Relaxed structures from a DFT study of these cases:
- a 2-atom Ni cluster on bare MgO(100)
- a single Ni adatom on bare MgO(100)
- a 3-atom Ni cluster on bare MgO(100)
- a 4-atom Ni cluster on bare MgO(100)
- a 5-atom Ni cluster on bare MgO(100)
- a 6-atom Ni cluster on bare MgO(100)

They can include metastable forms and reference structures, such as a clean host or a free molecule. Learned potentials proposed many of the starting structures, and made any amorphous part.

A slab (Mg48Ni2O48, net moment 2 μB), relaxed in PBEsol with the first 32 atoms held:
98
Lattice="11.8655 0 0 0 11.8655 0 0 0 22.7" pbc="T T F"
O 1.465 1.476 2
O 4.431 1.476 2
O 7.398 1.476 2
O 10.364 1.476 2
Mg 2.948 2.96 2.04
Mg 5.915 2.96 2.04
Mg 8.881 2.96 2.04
Mg 11.847 2.96 2.04
O 1.465 4.443 2
O 4.431 4.443 2
O 7.398 4.443 2
O 10.364 4.443 2
Mg 2.948 5.926 2.04
Mg 5.915 5.926 2.04
Mg 8.881 5.926 2.04
Mg 11.847 5.926 2.04
O 1.465 7.409 2
O 4.431 7.409 2
O 7.398 7.409 2
O 10.364 7.409 2
Mg 2.948 8.892 2.04
Mg 5.915 8.892 2.04
Mg 8.881 8.892 2.04
Mg 11.847 8.892 2.04
O 1.465 10.376 2
O 4.431 10.376 2
O 7.398 10.376 2
O 10.364 10.376 2
Mg 2.948 11.859 2.04
Mg 5.915 11.859 2.04
Mg 8.881 11.859 2.04
Mg 11.847 11.859 2.04
Mg 1.465 1.478 4.134
Mg 4.428 1.48 4.132
Mg 7.399 1.476 4.141
Mg 10.368 1.48 4.133
O 2.947 2.961 4.131
O 5.913 2.96 4.131
O 8.883 2.961 4.131
O 11.849 2.962 4.13
Mg 1.465 4.443 4.132
Mg 4.43 4.442 4.134
Mg 7.398 4.442 4.132
Mg 10.366 4.443 4.134
O 2.947 5.925 4.131
O 5.913 5.927 4.132
O 8.882 5.927 4.132
O 11.848 5.925 4.131
Mg 1.464 7.408 4.134
Mg 4.426 7.404 4.13
Mg 7.398 7.407 4.139
Mg 10.368 7.406 4.132
O 2.949 8.891 4.132
O 5.92 8.898 4.146
O 8.873 8.898 4.149
O 11.847 8.891 4.131
Mg 1.464 10.376 4.132
Mg 4.43 10.377 4.139
Mg 7.399 10.377 4.118
Mg 10.364 10.377 4.141
O 2.949 11.86 4.132
O 5.92 11.851 4.149
O 11.848 11.861 4.131
O 8.874 11.852 4.153
O 7.397 1.483 6.247
Mg 2.946 2.962 6.227
Mg 5.915 2.968 6.228
Mg 8.881 2.969 6.229
Mg 11.851 2.963 6.227
Mg 2.945 5.923 6.227
Mg 5.915 5.916 6.228
Mg 8.881 5.917 6.228
Mg 11.85 5.923 6.227
Mg 5.865 8.843 6.237
Mg 2.938 8.893 6.227
Mg 11.855 8.893 6.228
O 10.37 10.374 6.248
Mg 2.939 11.859 6.228
Mg 11.857 11.859 6.229
Mg 5.866 0.044 6.253
Mg 8.939 0.052 6.27
O 1.466 1.477 6.266
O 4.419 1.488 6.262
O 10.38 1.493 6.26
O 1.465 4.443 6.267
O 4.431 4.443 6.266
O 7.398 4.444 6.264
O 10.365 4.444 6.266
O 1.465 7.409 6.266
O 4.42 7.398 6.263
O 7.396 7.406 6.259
O 10.376 7.397 6.263
Mg 8.931 8.844 6.251
O 1.466 10.376 6.264
O 4.428 10.374 6.258
O 7.377 10.351 6.316
Ni 7.525 10.522 8.13
Ni 7.912 10.957 10.133

A slab (Mg48Ni2O48, net moment 2 μB), relaxed in rev-vdW-DF2 with the first 32 atoms held:
98
Lattice="11.8655 0 0 0 11.8655 0 0 0 22.7" pbc="T T F"
O 1.465 1.476 2
O 4.431 1.476 2
O 7.398 1.476 2
O 10.364 1.476 2
Mg 2.948 2.96 2.04
Mg 5.915 2.96 2.04
Mg 8.881 2.96 2.04
Mg 11.847 2.96 2.04
O 1.465 4.443 2
O 4.431 4.443 2
O 7.398 4.443 2
O 10.364 4.443 2
Mg 2.948 5.926 2.04
Mg 5.915 5.926 2.04
Mg 8.881 5.926 2.04
Mg 11.847 5.926 2.04
O 1.465 7.409 2
O 4.431 7.409 2
O 7.398 7.409 2
O 10.364 7.409 2
Mg 2.948 8.892 2.04
Mg 5.915 8.892 2.04
Mg 8.881 8.892 2.04
Mg 11.847 8.892 2.04
O 1.465 10.376 2
O 4.431 10.376 2
O 7.398 10.376 2
O 10.364 10.376 2
Mg 2.948 11.859 2.04
Mg 5.915 11.859 2.04
Mg 8.881 11.859 2.04
Mg 11.847 11.859 2.04
Mg 1.465 1.478 4.15
Mg 4.428 1.48 4.148
Mg 10.368 1.48 4.149
O 2.947 2.961 4.148
O 5.913 2.96 4.147
O 8.883 2.961 4.148
O 11.849 2.961 4.148
Mg 1.465 4.443 4.149
Mg 4.43 4.442 4.15
Mg 7.398 4.442 4.148
O 2.947 5.925 4.148
O 5.913 5.927 4.149
O 8.882 5.927 4.149
O 11.848 5.925 4.148
Mg 1.464 7.408 4.15
Mg 4.426 7.404 4.146
Mg 10.368 7.406 4.148
O 2.949 8.891 4.149
O 11.847 8.891 4.148
Mg 1.464 10.376 4.148
Mg 7.399 10.377 4.135
O 2.949 11.86 4.149
O 11.848 11.861 4.148
Mg 7.399 1.476 4.157
Mg 10.366 4.443 4.15
Mg 7.399 7.408 4.156
O 5.92 8.898 4.163
O 8.873 8.898 4.165
Mg 4.43 10.376 4.155
Mg 10.364 10.377 4.157
O 5.92 11.851 4.165
O 8.874 11.852 4.168
Mg 5.867 0.043 6.288
Mg 8.937 0.049 6.305
O 1.466 1.477 6.296
O 4.42 1.488 6.294
O 7.397 1.481 6.277
O 10.379 1.492 6.292
Mg 2.946 2.962 6.264
Mg 5.916 2.967 6.264
Mg 8.881 2.969 6.265
Mg 11.851 2.963 6.264
O 1.465 4.443 6.297
O 4.431 4.443 6.296
O 7.398 4.444 6.295
O 10.364 4.444 6.296
Mg 2.945 5.923 6.264
Mg 5.915 5.917 6.264
Mg 8.881 5.918 6.265
Mg 11.85 5.923 6.264
O 1.465 7.409 6.296
O 4.421 7.399 6.294
O 7.397 7.407 6.289
O 10.375 7.398 6.294
Mg 5.867 8.845 6.273
Mg 8.93 8.845 6.286
Mg 2.939 8.893 6.264
Mg 11.855 8.893 6.264
O 1.466 10.376 6.295
O 4.429 10.374 6.289
O 10.368 10.375 6.278
Mg 2.94 11.859 6.265
Mg 11.857 11.859 6.265
O 7.379 10.354 6.358
Ni 7.522 10.518 8.203
Ni 7.891 10.939 10.242

A slab (Mg48Ni3O48, net moment 4 μB), relaxed in r2SCAN+rVV10 with the first 32 atoms held:
99
Lattice="11.8655 0 0 0 11.8655 0 0 0 22.7" pbc="T T F"
O 1.465 1.476 2
O 4.431 1.476 2
O 7.398 1.476 2
O 10.364 1.476 2
Mg 2.948 2.96 2.04
Mg 5.915 2.96 2.04
Mg 8.881 2.96 2.04
Mg 11.847 2.96 2.04
O 1.465 4.443 2
O 4.431 4.443 2
O 7.398 4.443 2
O 10.364 4.443 2
Mg 2.948 5.926 2.04
Mg 5.915 5.926 2.04
Mg 8.881 5.926 2.04
Mg 11.847 5.926 2.04
O 1.465 7.409 2
O 4.431 7.409 2
O 7.398 7.409 2
O 10.364 7.409 2
Mg 2.948 8.892 2.04
Mg 5.915 8.892 2.04
Mg 8.881 8.892 2.04
Mg 11.847 8.892 2.04
O 1.465 10.376 2
O 4.431 10.376 2
O 7.398 10.376 2
O 10.364 10.376 2
Mg 2.948 11.859 2.04
Mg 5.915 11.859 2.04
Mg 8.881 11.859 2.04
Mg 11.847 11.859 2.04
Mg 1.47 1.47 4.11
Mg 4.433 1.475 4.112
Mg 7.394 1.475 4.112
Mg 10.362 1.476 4.118
O 2.953 2.954 4.107
O 5.914 2.956 4.108
O 8.884 2.963 4.118
O 11.845 2.962 4.117
Mg 1.474 4.433 4.118
Mg 4.438 4.438 4.11
Mg 7.396 4.442 4.119
Mg 10.359 4.439 4.114
O 2.946 5.928 4.117
O 5.913 5.928 4.11
O 8.892 5.927 4.144
Mg 1.468 7.414 4.114
Mg 4.431 7.411 4.119
Mg 7.393 7.412 4.118
Mg 10.361 7.412 4.138
O 2.945 8.889 4.118
O 5.911 8.896 4.111
O 8.881 8.892 4.119
O 11.846 8.881 4.144
Mg 1.466 10.378 4.118
Mg 4.433 10.379 4.112
Mg 7.393 10.381 4.112
Mg 10.361 10.38 4.118
O 2.952 11.859 4.108
O 5.914 11.859 4.111
O 8.877 11.862 4.111
O 11.845 11.86 4.11
O 11.844 5.93 4.158
Mg 8.878 0 6.195
Mg 11.847 0.001 6.196
O 1.474 1.468 6.223
O 4.432 1.475 6.226
O 7.391 1.472 6.227
O 10.364 1.473 6.229
Mg 0.019 2.909 6.2
Mg 2.96 2.947 6.19
Mg 8.846 2.93 6.205
Mg 5.909 2.958 6.193
O 1.496 4.411 6.205
O 4.44 4.434 6.223
O 7.374 4.433 6.201
Mg 0.053 5.855 6.241
Mg 2.999 5.888 6.2
Mg 5.906 5.927 6.195
O 4.435 7.409 6.229
O 7.373 7.429 6.219
Mg 2.978 8.927 6.205
Mg 5.907 8.896 6.195
Mg 8.836 8.936 6.196
O 1.475 10.399 6.201
O 4.436 10.382 6.227
O 7.387 10.386 6.226
O 10.345 10.4 6.219
Mg 2.951 11.864 6.192
Mg 5.912 11.862 6.194
O 10.381 4.377 6.258
Mg 8.785 5.939 6.261
O 1.53 7.392 6.258
O 10.314 7.459 6.274
Mg 11.834 8.988 6.261
Ni 10.251 4.883 8.151
Ni 10.681 7.092 8.194
Ni 1.025 7.522 8.151

A slab (Mg48Ni3O48, net moment 2 μB), relaxed in r2SCAN+rVV10 with the first 32 atoms held:
99
Lattice="11.8655 0 0 0 11.8655 0 0 0 22.7" pbc="T T F"
O 1.465 1.476 2
O 4.431 1.476 2
O 7.398 1.476 2
O 10.364 1.476 2
Mg 2.948 2.96 2.04
Mg 5.915 2.96 2.04
Mg 8.881 2.96 2.04
Mg 11.847 2.96 2.04
O 1.465 4.443 2
O 4.431 4.443 2
O 7.398 4.443 2
O 10.364 4.443 2
Mg 2.948 5.926 2.04
Mg 5.915 5.926 2.04
Mg 8.881 5.926 2.04
Mg 11.847 5.926 2.04
O 1.465 7.409 2
O 4.431 7.409 2
O 7.398 7.409 2
O 10.364 7.409 2
Mg 2.948 8.892 2.04
Mg 5.915 8.892 2.04
Mg 8.881 8.892 2.04
Mg 11.847 8.892 2.04
O 1.465 10.376 2
O 4.431 10.376 2
O 7.398 10.376 2
O 10.364 10.376 2
Mg 2.948 11.859 2.04
Mg 5.915 11.859 2.04
Mg 8.881 11.859 2.04
Mg 11.847 11.859 2.04
Mg 1.463 1.476 4.123
Mg 4.429 1.476 4.123
Mg 7.401 1.476 4.124
Mg 10.364 1.476 4.124
O 2.95 2.958 4.127
O 8.88 2.959 4.125
O 11.848 2.962 4.119
Mg 1.461 4.448 4.116
Mg 4.428 4.447 4.123
Mg 7.402 4.447 4.122
Mg 10.367 4.448 4.117
O 2.945 5.928 4.116
O 5.914 5.927 4.114
O 8.885 5.928 4.115
O 11.847 5.928 4.118
Mg 1.464 7.409 4.117
Mg 4.429 7.409 4.115
Mg 7.4 7.409 4.115
Mg 10.365 7.409 4.117
O 2.945 8.891 4.116
O 5.914 8.892 4.114
O 8.885 8.89 4.115
O 11.847 8.89 4.117
Mg 1.461 10.37 4.116
Mg 4.428 10.371 4.123
Mg 7.402 10.371 4.122
Mg 10.367 10.371 4.117
O 2.949 11.86 4.127
O 8.881 11.859 4.125
O 11.848 11.857 4.12
O 5.913 0.005 4.157
O 5.913 2.948 4.156
O 1.454 1.476 6.235
O 10.376 1.476 6.236
Mg 2.901 3.001 6.215
Mg 8.924 2.999 6.217
Mg 11.846 2.958 6.206
O 1.455 4.453 6.234
O 4.418 4.465 6.219
O 7.412 4.472 6.214
O 10.373 4.452 6.234
Mg 2.947 5.937 6.202
Mg 5.915 5.947 6.2
Mg 8.883 5.937 6.201
Mg 11.847 5.93 6.203
O 1.465 7.409 6.235
O 4.431 7.41 6.23
O 7.398 7.409 6.23
O 10.365 7.409 6.235
Mg 2.947 8.882 6.202
Mg 5.915 8.872 6.2
Mg 8.883 8.882 6.201
Mg 11.847 8.888 6.203
O 7.411 10.347 6.216
O 1.455 10.366 6.234
O 4.419 10.354 6.221
O 10.373 10.366 6.234
Mg 2.9 11.817 6.213
Mg 8.924 11.819 6.217
Mg 11.846 11.86 6.205
O 4.34 1.474 6.269
O 7.487 1.474 6.255
Mg 5.92 3.072 6.266
Mg 5.921 11.749 6.265
Ni 4.782 1.485 8.09
Ni 7.008 1.488 8.079
Ni 5.843 1.488 10.01

A slab (Mg48Ni3O48, net moment 4 μB), relaxed in r2SCAN+rVV10 with the first 32 atoms held:
99
Lattice="11.8655 0 0 0 11.8655 0 0 0 22.7" pbc="T T F"
O 1.465 1.476 2
O 4.431 1.476 2
O 7.398 1.476 2
O 10.364 1.476 2
Mg 2.948 2.96 2.04
Mg 5.915 2.96 2.04
Mg 8.881 2.96 2.04
Mg 11.847 2.96 2.04
O 1.465 4.443 2
O 4.431 4.443 2
O 7.398 4.443 2
O 10.364 4.443 2
Mg 2.948 5.926 2.04
Mg 5.915 5.926 2.04
Mg 8.881 5.926 2.04
Mg 11.847 5.926 2.04
O 1.465 7.409 2
O 4.431 7.409 2
O 7.398 7.409 2
O 10.364 7.409 2
Mg 2.948 8.892 2.04
Mg 5.915 8.892 2.04
Mg 8.881 8.892 2.04
Mg 11.847 8.892 2.04
O 1.465 10.376 2
O 4.431 10.376 2
O 7.398 10.376 2
O 10.364 10.376 2
Mg 2.948 11.859 2.04
Mg 5.915 11.859 2.04
Mg 8.881 11.859 2.04
Mg 11.847 11.859 2.04
O 2.952 0 4.132
O 11.843 0 4.132
Mg 1.465 1.476 4.13
Mg 4.436 1.476 4.12
Mg 7.398 1.476 4.12
Mg 10.359 1.476 4.121
O 2.952 2.953 4.131
O 5.907 2.955 4.136
O 8.889 2.955 4.137
O 11.843 2.953 4.131
Mg 1.465 4.449 4.118
Mg 4.43 4.448 4.121
Mg 10.366 4.448 4.121
Mg 7.398 4.451 4.116
O 2.945 5.927 4.114
O 5.912 5.929 4.111
O 8.884 5.929 4.111
O 11.85 5.927 4.114
Mg 1.465 7.409 4.116
Mg 4.43 7.409 4.114
Mg 7.398 7.409 4.115
Mg 10.365 7.409 4.114
O 2.945 8.892 4.114
O 5.912 8.889 4.111
O 8.883 8.889 4.111
O 11.85 8.892 4.114
Mg 1.465 10.37 4.118
Mg 4.43 10.371 4.121
Mg 7.398 10.368 4.116
Mg 10.366 10.371 4.121
O 5.907 11.863 4.137
O 8.889 11.863 4.137
O 1.465 1.476 6.243
O 7.398 1.476 6.173
Mg 0.007 2.991 6.217
Mg 2.923 2.991 6.216
Mg 5.926 3.048 6.244
Mg 8.87 3.049 6.244
O 1.465 4.454 6.236
O 4.419 4.461 6.219
O 7.398 4.481 6.205
O 10.376 4.461 6.219
Mg 2.949 5.936 6.201
Mg 5.913 5.944 6.2
Mg 8.883 5.944 6.2
Mg 11.846 5.936 6.201
O 1.465 7.409 6.233
O 4.43 7.409 6.23
O 7.398 7.409 6.228
O 10.365 7.409 6.23
Mg 2.949 8.882 6.201
Mg 5.913 8.874 6.2
Mg 8.883 8.874 6.2
Mg 11.846 8.883 6.201
O 7.398 10.337 6.205
O 1.465 10.365 6.236
O 4.419 10.358 6.219
O 10.376 10.358 6.219
Mg 0.007 11.827 6.216
Mg 2.923 11.827 6.216
Mg 5.926 11.77 6.244
Mg 8.87 11.77 6.244
O 4.386 1.476 6.333
O 10.409 1.476 6.333
Ni 5.095 1.476 8.18
Ni 7.398 1.476 8.161
Ni 9.701 1.476 8.179

A slab (Mg48Ni3O48, net moment 2 μB), relaxed in r2SCAN+rVV10 with the first 32 atoms held:
99
Lattice="11.8655 0 0 0 11.8655 0 0 0 22.7" pbc="T T F"
O 1.465 1.476 2
O 4.431 1.476 2
O 7.398 1.476 2
O 10.364 1.476 2
Mg 2.948 2.96 2.04
Mg 5.915 2.96 2.04
Mg 8.881 2.96 2.04
Mg 11.847 2.96 2.04
O 1.465 4.443 2
O 4.431 4.443 2
O 7.398 4.443 2
O 10.364 4.443 2
Mg 2.948 5.926 2.04
Mg 5.915 5.926 2.04
Mg 8.881 5.926 2.04
Mg 11.847 5.926 2.04
O 1.465 7.409 2
O 4.431 7.409 2
O 7.398 7.409 2
O 10.364 7.409 2
Mg 2.948 8.892 2.04
Mg 5.915 8.892 2.04
Mg 8.881 8.892 2.04
Mg 11.847 8.892 2.04
O 1.465 10.376 2
O 4.431 10.376 2
O 7.398 10.376 2
O 10.364 10.376 2
Mg 2.948 11.859 2.04
Mg 5.915 11.859 2.04
Mg 8.881 11.859 2.04
Mg 11.847 11.859 2.04
Mg 1.467 1.476 4.115
Mg 4.432 1.476 4.117
Mg 7.396 1.476 4.117
Mg 10.362 1.476 4.115
O 2.952 2.958 4.115
O 5.915 2.958 4.116
O 8.877 2.957 4.114
O 11.848 2.959 4.114
Mg 1.468 4.439 4.123
Mg 4.435 4.438 4.116
Mg 7.395 4.439 4.117
Mg 10.36 4.438 4.121
O 2.946 5.928 4.127
O 5.915 5.924 4.117
O 8.883 5.927 4.126
Mg 1.467 7.409 4.124
Mg 4.433 7.409 4.123
Mg 7.397 7.409 4.124
Mg 10.362 7.409 4.125
O 2.946 8.89 4.127
O 5.915 8.894 4.117
O 8.883 8.891 4.126
Mg 1.468 10.379 4.123
Mg 4.435 10.38 4.116
Mg 7.395 10.38 4.117
Mg 10.36 10.38 4.122
O 2.951 11.86 4.115
O 5.914 11.86 4.116
O 8.877 11.861 4.114
O 11.848 11.86 4.114
O 11.848 5.938 4.156
O 11.848 8.88 4.156
Mg 2.95 0.004 6.201
Mg 8.879 0.004 6.2
Mg 11.847 0.015 6.199
O 1.465 1.476 6.231
O 4.432 1.476 6.236
O 7.397 1.476 6.235
O 10.363 1.476 6.23
Mg 2.95 2.949 6.201
Mg 8.879 2.949 6.2
Mg 11.847 2.939 6.2
Mg 5.915 2.956 6.202
O 1.477 4.42 6.219
O 4.441 4.433 6.234
O 7.389 4.434 6.234
O 10.35 4.414 6.215
Mg 2.996 5.885 6.213
Mg 5.916 5.927 6.204
Mg 8.838 5.887 6.216
O 4.444 7.409 6.234
O 7.387 7.409 6.235
Mg 2.997 8.933 6.214
Mg 5.916 8.891 6.204
Mg 8.838 8.931 6.217
O 1.477 10.399 6.22
O 4.441 10.385 6.234
O 7.389 10.384 6.234
O 10.35 10.405 6.216
Mg 5.915 11.863 6.202
Mg 11.839 5.813 6.262
O 1.556 7.409 6.271
O 10.279 7.408 6.261
Mg 11.839 9.006 6.267
Ni 1.122 7.408 8.095
Ni 10.76 7.408 8.083
Ni 0.062 7.404 10.008

A slab (Mg48Ni3O48, net moment 2 μB), relaxed in PBEsol with the first 32 atoms held:
99
Lattice="11.8655 0 0 0 11.8655 0 0 0 22.7" pbc="T T F"
O 1.465 1.476 2
O 4.431 1.476 2
O 7.398 1.476 2
O 10.364 1.476 2
Mg 2.948 2.96 2.04
Mg 5.915 2.96 2.04
Mg 8.881 2.96 2.04
Mg 11.847 2.96 2.04
O 1.465 4.443 2
O 4.431 4.443 2
O 7.398 4.443 2
O 10.364 4.443 2
Mg 2.948 5.926 2.04
Mg 5.915 5.926 2.04
Mg 8.881 5.926 2.04
Mg 11.847 5.926 2.04
O 1.465 7.409 2
O 4.431 7.409 2
O 7.398 7.409 2
O 10.364 7.409 2
Mg 2.948 8.892 2.04
Mg 5.915 8.892 2.04
Mg 8.881 8.892 2.04
Mg 11.847 8.892 2.04
O 1.465 10.376 2
O 4.431 10.376 2
O 7.398 10.376 2
O 10.364 10.376 2
Mg 2.948 11.859 2.04
Mg 5.915 11.859 2.04
Mg 8.881 11.859 2.04
Mg 11.847 11.859 2.04
Mg 4.438 1.476 4.128
Mg 7.398 1.476 4.122
Mg 10.357 1.476 4.128
Mg 1.465 4.445 4.137
Mg 4.429 4.447 4.137
Mg 10.367 4.447 4.137
Mg 7.398 4.452 4.128
O 2.943 5.926 4.127
O 5.911 5.93 4.12
O 8.884 5.93 4.12
O 11.852 5.926 4.127
Mg 1.465 7.409 4.128
Mg 4.429 7.409 4.125
Mg 7.398 7.409 4.125
Mg 10.366 7.409 4.125
O 2.943 8.892 4.127
O 5.911 8.888 4.12
O 8.884 8.888 4.12
O 11.852 8.892 4.127
Mg 1.465 10.373 4.137
Mg 4.429 10.371 4.137
Mg 7.398 10.366 4.128
Mg 10.367 10.371 4.137
O 2.955 0.004 4.156
O 11.84 0.003 4.156
Mg 1.465 1.476 4.158
O 2.955 2.949 4.156
O 11.84 2.949 4.156
O 5.903 2.956 4.151
O 8.892 2.956 4.151
O 5.903 11.862 4.152
O 8.892 11.862 4.152
O 7.398 1.476 6.147
O 4.419 4.47 6.246
O 7.398 4.498 6.224
O 10.377 4.47 6.246
Mg 2.949 5.939 6.225
Mg 11.847 5.939 6.225
Mg 5.912 5.95 6.219
Mg 8.883 5.95 6.219
Mg 2.949 8.88 6.225
Mg 5.912 8.868 6.219
Mg 8.883 8.868 6.219
Mg 11.847 8.88 6.225
O 4.419 10.348 6.246
O 7.398 10.32 6.224
O 10.377 10.348 6.246
O 1.465 1.476 6.28
Mg 0.007 2.998 6.267
Mg 2.923 2.998 6.267
Mg 5.933 3.07 6.282
Mg 8.863 3.07 6.282
O 1.465 4.458 6.274
O 1.465 7.409 6.261
O 4.429 7.409 6.256
O 7.398 7.409 6.253
O 10.366 7.409 6.257
O 1.465 10.36 6.274
Mg 5.933 11.748 6.282
Mg 8.863 11.748 6.282
Mg 0.007 11.82 6.267
Mg 2.923 11.82 6.267
O 4.379 1.476 6.401
O 10.417 1.476 6.401
Ni 7.398 1.477 8.028
Ni 5.101 1.476 8.108
Ni 9.695 1.476 8.109

A slab (Mg48Ni3O48, net moment 2 μB), relaxed in rev-vdW-DF2 with the first 32 atoms held:
99
Lattice="11.8655 0 0 0 11.8655 0 0 0 22.7" pbc="T T F"
O 1.465 1.476 2
O 4.431 1.476 2
O 7.398 1.476 2
O 10.364 1.476 2
Mg 2.948 2.96 2.04
Mg 5.915 2.96 2.04
Mg 8.881 2.96 2.04
Mg 11.847 2.96 2.04
O 1.465 4.443 2
O 4.431 4.443 2
O 7.398 4.443 2
O 10.364 4.443 2
Mg 2.948 5.926 2.04
Mg 5.915 5.926 2.04
Mg 8.881 5.926 2.04
Mg 11.847 5.926 2.04
O 1.465 7.409 2
O 4.431 7.409 2
O 7.398 7.409 2
O 10.364 7.409 2
Mg 2.948 8.892 2.04
Mg 5.915 8.892 2.04
Mg 8.881 8.892 2.04
Mg 11.847 8.892 2.04
O 1.465 10.376 2
O 4.431 10.376 2
O 7.398 10.376 2
O 10.364 10.376 2
Mg 2.948 11.859 2.04
Mg 5.915 11.859 2.04
Mg 8.881 11.859 2.04
Mg 11.847 11.859 2.04
Mg 4.437 1.476 4.138
Mg 7.398 1.476 4.144
Mg 10.358 1.476 4.139
Mg 7.398 4.451 4.145
O 2.944 5.926 4.144
O 5.911 5.93 4.138
O 8.884 5.93 4.138
O 11.852 5.926 4.144
Mg 1.465 7.409 4.144
Mg 4.429 7.409 4.141
Mg 7.398 7.409 4.141
Mg 10.366 7.409 4.141
O 2.944 8.892 4.144
O 5.911 8.888 4.137
O 8.884 8.888 4.138
O 11.852 8.892 4.144
Mg 7.398 10.367 4.145
O 2.955 0.003 4.171
O 11.841 0.003 4.171
Mg 1.465 1.476 4.174
O 2.955 2.95 4.171
O 11.841 2.95 4.171
O 5.904 2.955 4.167
O 8.892 2.955 4.167
Mg 1.465 4.445 4.152
Mg 4.429 4.447 4.154
Mg 10.367 4.447 4.154
Mg 1.465 10.373 4.152
Mg 4.429 10.371 4.154
Mg 10.367 10.371 4.154
O 5.904 11.863 4.167
O 8.892 11.863 4.167
O 7.398 1.476 6.193
O 1.465 1.476 6.308
Mg 0.006 2.997 6.301
Mg 2.924 2.997 6.301
Mg 5.93 3.06 6.312
Mg 8.865 3.06 6.312
O 1.465 4.457 6.302
O 4.42 4.466 6.273
O 7.398 4.491 6.254
O 10.375 4.466 6.273
Mg 2.949 5.938 6.262
Mg 5.912 5.947 6.257
Mg 8.883 5.947 6.257
Mg 11.846 5.938 6.262
O 1.465 7.409 6.291
O 4.429 7.409 6.287
O 7.398 7.409 6.284
O 10.366 7.409 6.287
Mg 2.949 8.88 6.262
Mg 5.912 8.871 6.256
Mg 8.883 8.871 6.257
Mg 11.846 8.88 6.262
O 7.398 10.328 6.254
O 1.465 10.361 6.302
O 4.42 10.352 6.273
O 10.375 10.352 6.273
Mg 0.006 11.822 6.301
Mg 2.924 11.822 6.301
Mg 5.93 11.758 6.312
Mg 8.865 11.758 6.312
O 4.388 1.476 6.429
O 10.407 1.476 6.428
Ni 7.398 1.477 8.119
Ni 5.068 1.476 8.186
Ni 9.728 1.477 8.186

A slab (Mg48Ni3O48, net moment 2 μB), relaxed in PBEsol with the first 32 atoms held:
99
Lattice="11.8655 0 0 0 11.8655 0 0 0 22.7" pbc="T T F"
O 1.465 1.476 2
O 4.431 1.476 2
O 7.398 1.476 2
O 10.364 1.476 2
Mg 2.948 2.96 2.04
Mg 5.915 2.96 2.04
Mg 8.881 2.96 2.04
Mg 11.847 2.96 2.04
O 1.465 4.443 2
O 4.431 4.443 2
O 7.398 4.443 2
O 10.364 4.443 2
Mg 2.948 5.926 2.04
Mg 5.915 5.926 2.04
Mg 8.881 5.926 2.04
Mg 11.847 5.926 2.04
O 1.465 7.409 2
O 4.431 7.409 2
O 7.398 7.409 2
O 10.364 7.409 2
Mg 2.948 8.892 2.04
Mg 5.915 8.892 2.04
Mg 8.881 8.892 2.04
Mg 11.847 8.892 2.04
O 1.465 10.376 2
O 4.431 10.376 2
O 7.398 10.376 2
O 10.364 10.376 2
Mg 2.948 11.859 2.04
Mg 5.915 11.859 2.04
Mg 8.881 11.859 2.04
Mg 11.847 11.859 2.04
Mg 1.467 1.476 4.128
Mg 4.433 1.476 4.13
Mg 7.396 1.476 4.13
Mg 10.362 1.476 4.128
O 2.952 2.958 4.127
O 5.915 2.958 4.129
O 8.877 2.958 4.127
O 11.847 2.959 4.126
Mg 1.468 4.439 4.137
Mg 4.435 4.438 4.13
Mg 7.395 4.439 4.13
Mg 10.36 4.439 4.137
O 2.946 5.928 4.141
O 5.915 5.924 4.13
O 8.883 5.928 4.14
Mg 1.467 7.409 4.137
Mg 4.433 7.409 4.138
Mg 7.397 7.409 4.138
Mg 10.361 7.409 4.137
O 2.946 8.89 4.141
O 5.915 8.895 4.13
O 8.883 8.89 4.14
Mg 1.468 10.38 4.137
Mg 4.435 10.38 4.13
Mg 7.395 10.38 4.13
Mg 10.36 10.38 4.137
O 2.952 11.86 4.127
O 5.915 11.86 4.129
O 8.877 11.861 4.127
O 11.847 11.859 4.126
O 11.848 5.939 4.173
O 11.848 8.879 4.172
Mg 2.951 0.005 6.225
Mg 8.878 0.005 6.225
Mg 11.847 0.016 6.224
Mg 2.951 2.948 6.225
Mg 8.878 2.948 6.225
Mg 11.847 2.937 6.224
Mg 5.915 2.955 6.226
O 1.48 4.416 6.247
O 10.349 4.414 6.246
Mg 2.997 5.885 6.244
Mg 5.915 5.927 6.228
Mg 8.834 5.885 6.245
Mg 2.997 8.934 6.244
Mg 5.915 8.891 6.228
Mg 8.834 8.933 6.245
O 1.48 10.403 6.247
O 10.349 10.405 6.246
Mg 5.915 11.863 6.226
O 1.466 1.476 6.26
O 4.432 1.476 6.264
O 7.397 1.476 6.264
O 10.363 1.476 6.259
O 4.442 4.432 6.263
O 7.387 4.432 6.264
Mg 11.845 5.81 6.294
O 1.56 7.409 6.299
O 4.445 7.409 6.263
O 7.385 7.409 6.263
O 10.27 7.409 6.291
Mg 11.845 9.009 6.293
O 4.442 10.386 6.263
O 7.387 10.386 6.264
Ni 1.1 7.41 8.112
Ni 10.75 7.409 8.103
Ni 0.004 7.403 10.004
